Relaxed structures from a DFT study of an O vacancy in a stack of monoclinic HfO2(010) between Mo(110) electrodes

They can include metastable forms and reference structures, such as a clean host or a free molecule. Learned potentials proposed many of the starting structures, and made any amorphous part.

A periodic cell (Hf56Mo75O111), relaxed in HSE06:
242
Lattice="10.59 0 0 -1.6816 10.0883 0 0.6864 0.2743 29.7696" pbc="T T T"
Mo 3.655 1.612 0.023
Mo 6.482 2.22 0.008
Mo 9.134 2.868 0.074
Mo 1.246 3.572 0.074
Mo 6.81 7.628 0.052
Mo 1.68 8.887 0.115
Mo 9.006 0.203 0.194
Mo 6.685 4.997 0.182
Mo 1.376 6.322 0.164
Mo 4.959 0.573 2.152
Mo 7.604 1.226 2.177
Mo 2.463 2.575 2.212
Mo 5.162 3.253 2.163
Mo 7.918 3.951 2.181
Mo -0.032 4.582 2.214
Mo 2.731 5.285 2.17
Mo 5.401 5.926 2.188
Mo 8.157 6.673 2.222
Mo 0.248 7.241 2.218
Mo 3.024 7.971 2.165
Mo 5.706 8.641 2.185
Mo 8.436 9.335 2.218
Mo 0.543 9.978 2.193
Mo -0.203 1.906 2.252
Mo 8.865 0.224 4.422
Mo 0.996 0.901 4.398
Mo 3.704 1.581 4.376
Mo 6.423 2.258 4.375
Mo 9.111 2.915 4.411
Mo 1.249 3.592 4.396
Mo 3.952 4.266 4.37
Mo 6.662 4.946 4.399
Mo 9.377 5.594 4.426
Mo 1.498 6.259 4.382
Mo 4.22 6.956 4.381
Mo 6.937 7.625 4.377
Mo -0.949 8.306 4.443
Mo 1.766 8.967 4.359
Mo 4.472 9.644 4.4
Mo 2.965 7.932 6.525
Mo 4.952 0.537 6.566
Mo 7.652 1.243 6.582
Mo 10.355 1.894 6.621
Mo 2.526 2.596 6.57
Mo 5.203 3.254 6.587
Mo 7.908 3.93 6.624
Mo 0.022 4.605 6.601
Mo 2.72 5.272 6.563
Mo 5.467 5.958 6.593
Mo 0.292 7.309 6.591
Mo 5.689 8.63 6.626
Mo 8.409 9.306 6.633
Mo 0.556 10.01 6.609
Mo 8.128 6.603 6.678
Mo 4.024 7.022 8.625
Mo 1.142 0.877 8.689
Mo 6.347 2.242 8.665
Mo 9.179 2.843 8.712
Mo 1.39 3.513 8.715
Mo 9.515 5.587 8.724
Mo 1.793 8.934 8.691
Mo 4.53 9.682 8.742
Mo 8.774 0.183 8.768
Mo 3.82 1.661 8.831
Mo 3.931 4.345 8.769
Mo -0.92 8.284 8.757
Mo 6.436 5.015 8.872
Mo 1.408 6.158 8.903
Mo 7.025 7.614 8.868
O 3.496 8.523 10.229
O 9.394 4.203 10.342
O 0.41 9.207 10.314
O 6.806 3.493 10.351
O 9.067 1.471 10.482
O 6.743 6.249 10.623
O 3.576 1.467 10.819
O 1.455 6.465 10.937
Hf 5.087 7.398 11.192
Hf 0.016 2.666 11.272
Hf 5.223 2.568 11.38
Hf -0.297 7.413 11.357
Hf 2.668 4.947 11.585
Hf 7.912 4.753 11.713
Hf 2.103 9.762 11.704
Hf 7.431 9.928 11.767
O 5.512 0.779 12.294
O 0.227 0.874 12.291
O 4.423 5.892 12.309
O 9.646 5.863 12.417
O 1.333 3.568 12.604
O 6.01 8.547 12.64
O 9.262 3.424 12.847
O 3.969 3.494 12.805
O 6.601 3.487 12.847
O 0.719 8.493 12.811
O 8.643 8.509 12.767
O 3.316 8.487 12.949
O 8.117 0.856 13.216
O 7.127 5.904 13.242
O 2.859 0.805 13.259
O 1.94 5.842 13.369
Hf -0.569 9.878 13.849
Hf 0.151 4.871 13.89
Hf 5.389 4.886 13.892
Hf 4.685 9.853 13.866
Hf 2.761 2.567 14.292
Hf 8.037 2.591 14.334
Hf 2.004 7.619 14.343
Hf 7.283 7.63 14.295
O 1.013 1.541 14.927
O 5.442 6.643 14.931
O 6.311 1.52 14.96
O 0.151 6.609 14.954
O 8.694 9.013 15.31
O 1.531 3.953 15.416
O 4.176 3.97 15.354
O 9.476 3.968 15.36
O 0.743 9.013 15.438
O 3.405 9.035 15.42
O 6.056 9.011 15.382
O 6.812 3.983 15.458
O 3.663 1.565 15.825
O 8.988 1.553 15.848
O 8.113 6.602 15.83
O 2.829 6.6 15.898
Hf 0.124 2.577 16.472
Hf 5.415 2.585 16.478
Hf -0.704 7.65 16.468
Hf 4.592 7.63 16.5
Hf 2.832 4.835 16.914
Hf 8.129 4.852 16.912
Hf 2.003 9.894 16.907
Hf 7.304 9.904 16.892
O 5.417 0.86 17.586
O 4.601 5.867 17.556
O 9.877 5.901 17.559
O 1.406 3.454 17.941
O 4.058 3.459 18.043
O 6.711 3.46 17.961
O 9.362 3.46 18.011
O 0.567 8.515 17.955
O 5.865 8.501 17.953
O 8.515 8.57 18.014
O 3.216 8.516 18.059
O 8.096 0.831 18.416
O 2.736 0.86 18.395
O 1.953 5.877 18.443
O 7.238 5.896 18.425
Hf -0.68 9.927 19.017
Hf 5.494 4.848 19.082
Hf 0.194 4.856 19.063
Hf 4.647 9.889 19.079
Hf 2.771 2.589 19.51
Hf 8.09 2.581 19.495
Hf 1.928 7.632 19.521
Hf 7.226 7.637 19.505
O 0.991 1.566 20.093
O 0.18 6.596 20.146
O 6.336 1.544 20.162
O 5.479 6.597 20.16
O 9.504 3.977 20.522
O 8.658 9.015 20.513
O 1.571 3.972 20.633
O 4.217 3.974 20.57
O 6.865 3.971 20.625
O 0.72 9.012 20.643
O 3.369 9.016 20.566
O 6.009 9.009 20.643
O 3.667 1.553 21.031
O 8.977 1.551 21.014
O 8.121 6.594 21.019
O 2.828 6.592 21.052
Hf 0.144 2.603 21.66
Hf 5.448 2.59 21.67
Hf -0.72 7.648 21.657
Hf 4.579 7.619 21.695
Hf 8.149 4.848 22.097
Hf 2.872 4.851 22.13
Hf 2.003 9.883 22.104
Hf 7.297 9.892 22.081
O 10.763 0.826 22.691
O 9.915 5.874 22.711
O 5.448 0.849 22.753
O 4.636 5.867 22.762
O 9.389 3.437 23.143
O 1.47 3.485 23.146
O 6.754 3.452 23.14
O 0.549 8.521 23.161
O 3.195 8.506 23.244
O 5.833 8.499 23.188
O 8.485 8.492 23.178
O 4.113 3.465 23.273
O 8.103 0.795 23.62
O 2.872 0.798 23.681
O 2.012 5.899 23.689
O 7.28 5.884 23.669
Hf 0.216 4.886 24.239
Hf 5.545 4.831 24.306
Hf -0.699 9.904 24.254
Hf 4.601 9.906 24.279
Hf 2.858 2.562 24.704
Hf 8.18 2.555 24.67
Hf 1.863 7.665 24.728
Hf 7.194 7.66 24.703
O 1.092 1.598 25.192
O 0.115 6.646 25.279
O 6.443 1.503 25.39
O 5.432 6.588 25.377
O 9.544 3.992 25.586
O 8.543 9.055 25.659
O 6.95 3.891 25.796
O 3.259 9.04 25.784
O 1.643 3.919 25.93
O 4.326 4.027 25.858
O 0.582 8.992 25.894
O 5.891 8.983 25.914
O 9.25 1.489 26.122
O 3.909 1.656 26.248
O 2.727 6.638 26.332
O 8.021 6.676 26.304
Hf 4.466 7.649 26.827
Hf 0.357 2.55 26.918
Hf 9.744 7.688 26.883
Hf 5.706 2.577 27.01
Hf 8.311 4.829 27.179
Hf 2.982 4.851 27.229
Hf 6.986 10.069 27.259
Hf 1.575 10.153 27.269
O 1.523 1.023 27.637
O 10.043 5.835 27.661
O 9.375 3.275 27.95
O 7.19 1.309 27.957
O 4.544 5.985 28.095
O 6.686 4.087 28.312
O 8.514 9.089 28.354
O 4.955 0.306 28.453
Mo 10.057 6.036 29.633
Mo 5.021 9.983 29.591
Mo 1.721 1.288 29.66
Mo 4.56 4.486 29.704
Mo -0.302 8.557 29.718
Mo 5 7.29 29.754

A periodic cell (Hf56Mo75O111, net moment 1 μB), relaxed in HSE06:
242
Lattice="10.59 0 0 -1.6816 10.0883 0 0.6864 0.2743 29.7696" pbc="T T T"
Mo 3.65 1.612 0.017
Mo 6.48 2.219 0.013
Mo 9.131 2.869 0.073
Mo 1.235 3.572 0.063
Mo 6.811 7.624 0.051
Mo 1.69 8.887 0.109
Mo 9.007 0.199 0.191
Mo 6.686 4.996 0.183
Mo 1.38 6.318 0.159
Mo 4.961 0.571 2.151
Mo 7.604 1.223 2.177
Mo -0.204 1.905 2.248
Mo 2.465 2.576 2.211
Mo 5.162 3.252 2.164
Mo 7.918 3.949 2.181
Mo -0.032 4.58 2.212
Mo 2.729 5.282 2.168
Mo 5.4 5.925 2.188
Mo 8.157 6.671 2.219
Mo 0.252 7.242 2.213
Mo 3.024 7.97 2.162
Mo 5.707 8.638 2.184
Mo 8.436 9.333 2.219
Mo 0.544 9.979 2.191
Mo 8.865 0.221 4.42
Mo 1 0.901 4.395
Mo 3.704 1.58 4.375
Mo 6.424 2.257 4.375
Mo 9.113 2.911 4.41
Mo 1.251 3.59 4.392
Mo 3.953 4.264 4.373
Mo 6.663 4.943 4.397
Mo 9.38 5.594 4.422
Mo 1.498 6.257 4.381
Mo 4.222 6.952 4.38
Mo 6.936 7.623 4.378
Mo -0.948 8.305 4.436
Mo 1.768 8.965 4.358
Mo 4.472 9.641 4.399
Mo 2.964 7.931 6.525
Mo 4.956 0.537 6.563
Mo 7.652 1.238 6.584
Mo 10.356 1.895 6.616
Mo 2.528 2.593 6.572
Mo 5.204 3.253 6.589
Mo 7.906 3.928 6.618
Mo 0.021 4.601 6.598
Mo 2.719 5.271 6.562
Mo 5.468 5.957 6.595
Mo 0.293 7.307 6.59
Mo 5.69 8.627 6.627
Mo 8.413 9.307 6.628
Mo 0.555 10.008 6.602
Mo 8.132 6.602 6.668
Mo 4.023 7.021 8.627
Mo 1.145 0.87 8.691
Mo 6.35 2.237 8.667
Mo 9.179 2.844 8.708
Mo 1.397 3.505 8.716
Mo 9.514 5.571 8.716
Mo 1.804 8.954 8.695
Mo 4.525 9.678 8.746
Mo 8.781 0.184 8.768
Mo 3.825 1.652 8.829
Mo 3.934 4.341 8.781
Mo -0.932 8.285 8.753
Mo 6.468 5.011 8.853
Mo 1.413 6.167 8.881
Mo 7.03 7.614 8.862
O 3.489 8.525 10.243
O 0.393 9.235 10.306
O 6.813 3.491 10.352
O 9.409 4.195 10.355
O 9.063 1.476 10.49
O 6.745 6.248 10.626
O 3.566 1.49 10.827
O 1.467 6.466 10.925
Hf 0.034 2.664 11.242
Hf 5.099 7.4 11.171
Hf -0.269 7.416 11.311
Hf 5.213 2.593 11.362
Hf 2.684 4.949 11.552
Hf 7.913 4.763 11.686
Hf 2.103 9.775 11.672
Hf 7.424 9.936 11.764
O 5.493 0.8 12.303
O 0.216 0.885 12.311
O 4.427 5.908 12.316
O 9.637 5.892 12.398
O 1.333 3.579 12.598
O 5.997 8.555 12.654
O 3.969 3.508 12.818
O 6.601 3.497 12.85
O 0.708 8.511 12.804
O 8.623 8.528 12.806
O 9.265 3.443 12.857
O 3.298 8.507 12.953
O 8.103 0.867 13.217
O 2.84 0.823 13.258
O 7.135 5.907 13.253
O 1.931 5.862 13.358
Hf 0.143 4.903 13.834
Hf -0.575 9.891 13.841
Hf 4.666 9.867 13.843
Hf 5.383 4.897 13.877
Hf 2.763 2.574 14.28
Hf 8.029 2.604 14.315
Hf 1.994 7.633 14.325
Hf 7.281 7.632 14.276
O 0.134 6.628 14.945
O 5.438 6.652 14.929
O 1.024 1.543 14.976
O 6.323 1.523 14.975
O 8.687 9.052 15.349
O 1.52 3.981 15.399
O 4.176 3.981 15.359
O 9.478 4.008 15.352
O 0.737 9.026 15.449
O 3.404 9.042 15.421
O 6.043 9.019 15.388
O 6.818 3.991 15.465
O 3.68 1.569 15.815
O 9.018 1.564 15.852
O 2.82 6.609 15.898
O 8.105 6.636 15.851
Hf 0.118 2.692 16.406
Hf 5.418 2.593 16.473
Hf 4.583 7.627 16.49
Hf -0.696 7.655 16.462
Hf 7.253 9.878 16.84
Hf 2.839 4.842 16.903
Hf 8.115 4.872 16.916
Hf 2.019 9.897 16.898
O 5.42 0.868 17.597
O 4.599 5.871 17.558
O 9.874 5.913 17.568
O 1.395 3.461 17.918
O 5.879 8.51 17.937
O 4.051 3.461 18.043
O 6.708 3.476 17.968
O 9.36 3.466 18.002
O 0.595 8.491 17.962
O 8.545 8.688 18.022
O 3.231 8.517 18.061
O 8.123 0.84 18.401
O 2.696 0.865 18.354
O 7.236 5.917 18.426
O 1.962 5.866 18.451
Hf 5.489 4.85 19.09
Hf 0.19 4.859 19.073
Hf -0.589 9.835 19.149
Hf 4.656 9.891 19.086
Hf 2.763 2.589 19.498
Hf 8.086 2.583 19.497
Hf 1.956 7.609 19.516
Hf 7.226 7.642 19.521
O 0.971 1.552 20.066
O 6.342 1.541 20.16
O 0.185 6.604 20.152
O 5.481 6.608 20.157
O 9.499 3.971 20.517
O 8.662 8.983 20.546
O 1.565 3.958 20.619
O 4.212 3.969 20.565
O 6.857 3.97 20.626
O 0.709 9.031 20.615
O 3.37 9.008 20.562
O 6.014 9.013 20.638
O 3.661 1.54 21.006
O 8.973 1.542 21.01
O 8.112 6.577 21.025
O 2.829 6.583 21.054
Hf 0.135 2.594 21.667
Hf 5.442 2.589 21.674
Hf -0.731 7.608 21.698
Hf 4.578 7.613 21.712
Hf 2.868 4.839 22.139
Hf 8.135 4.828 22.116
Hf 2.013 9.887 22.121
Hf 7.292 9.89 22.101
O 5.442 0.843 22.75
O 10.764 0.813 22.684
O 9.907 5.848 22.719
O 4.633 5.856 22.761
O 6.746 3.443 23.138
O 9.383 3.415 23.141
O 1.464 3.477 23.134
O 0.554 8.515 23.141
O 3.196 8.5 23.241
O 5.833 8.496 23.184
O 8.485 8.478 23.187
O 4.108 3.453 23.265
O 8.098 0.792 23.624
O 2.872 0.794 23.676
O 2.011 5.891 23.683
O 7.276 5.874 23.673
Hf 5.54 4.82 24.323
Hf 0.221 4.865 24.262
Hf -0.696 9.897 24.268
Hf 4.6 9.899 24.296
Hf 8.175 2.547 24.694
Hf 2.862 2.556 24.721
Hf 1.865 7.65 24.741
Hf 7.191 7.65 24.72
O 1.091 1.593 25.19
O 0.115 6.638 25.271
O 6.434 1.495 25.392
O 5.428 6.58 25.378
O 9.529 3.99 25.583
O 8.542 9.05 25.658
O 6.938 3.884 25.804
O 4.309 4.013 25.849
O 3.258 9.031 25.779
O 1.632 3.919 25.914
O 0.58 8.985 25.882
O 5.887 8.976 25.911
O 9.247 1.481 26.122
O 3.898 1.642 26.248
O 2.723 6.626 26.329
O 8.017 6.671 26.307
Hf 4.457 7.642 26.839
Hf 0.361 2.544 26.933
Hf 9.741 7.684 26.898
Hf 5.693 2.562 27.036
Hf 2.973 4.837 27.246
Hf 8.3 4.826 27.197
Hf 1.564 10.136 27.287
Hf 6.978 10.065 27.272
O 1.515 1.009 27.633
O 10.043 5.828 27.655
O 9.371 3.271 27.944
O 7.194 1.315 27.956
O 4.541 5.976 28.09
O 6.667 4.084 28.319
O 8.512 9.079 28.349
O 4.958 0.32 28.443
Mo 10.06 6.031 29.633
Mo 5.019 9.983 29.59
Mo 1.718 1.28 29.661
Mo 4.571 4.48 29.697
Mo -0.298 8.549 29.713
Mo 4.998 7.285 29.755
